Relaxed structures from a DFT study of a free-standing 0.69 nm thick (111) film of Al (Fm-3m); 3 atomic layers, with 7.3 O atoms/nm² adsorbed in an ordered layer on the top face

They can include metastable forms, forms that only their symmetry keeps from distorting, and reference structures, such as a clean host or a free molecule. Many lattices were held, and may come from another functional.

A film (6 Al and 1 O atoms), relaxed in PBEsol:
7
Lattice="4.2303 2.4424 0 -1.4101 2.4424 0 0 0 19.6" pbc="T T F"
Al -0.48 1.834 7.537
Al 2.326 1.826 7.526
Al 0.958 1.023 9.904
Al 2.381 3.469 9.883
Al 2.475 1.89 12.186
Al -0.222 1.961 12.398
O 3.877 2.7 13.051

A film (6 Al and 1 O atoms), relaxed in PBEsol:
7
Lattice="4.2303 2.4424 0 -1.4101 2.4424 0 0 0 19.6" pbc="T T F"
Al -0.069 1.613 7.484
Al 2.749 1.611 7.481
Al 1.374 0.818 9.828
Al 2.775 3.255 9.826
Al 4.157 2.425 12.095
Al 1.217 2.356 12.288
O 2.752 1.613 12.952

A film (6 Al and 1 O atoms), relaxed in r2SCAN:
7
Lattice="4.2303 2.4424 0 -1.4101 2.4424 0 0 0 19.6" pbc="T T F"
Al -0.069 1.613 7.51
Al 2.75 1.612 7.514
Al 1.376 0.819 9.835
Al 2.774 3.255 9.816
Al 4.155 2.424 12.075
Al 1.215 2.354 12.282
O 2.753 1.614 12.919

A film (6 Al and 1 O atoms), relaxed in r2SCAN:
7
Lattice="4.2303 2.4424 0 -1.4101 2.4424 0 0 0 19.6" pbc="T T F"
Al 0.519 1.873 7.458
Al 1.917 4.309 7.454
Al 0.554 3.522 9.811
Al 3.387 3.529 9.779
Al 2.08 4.403 12.063
Al 0.791 2.03 12.292
O -0.753 2.767 12.917
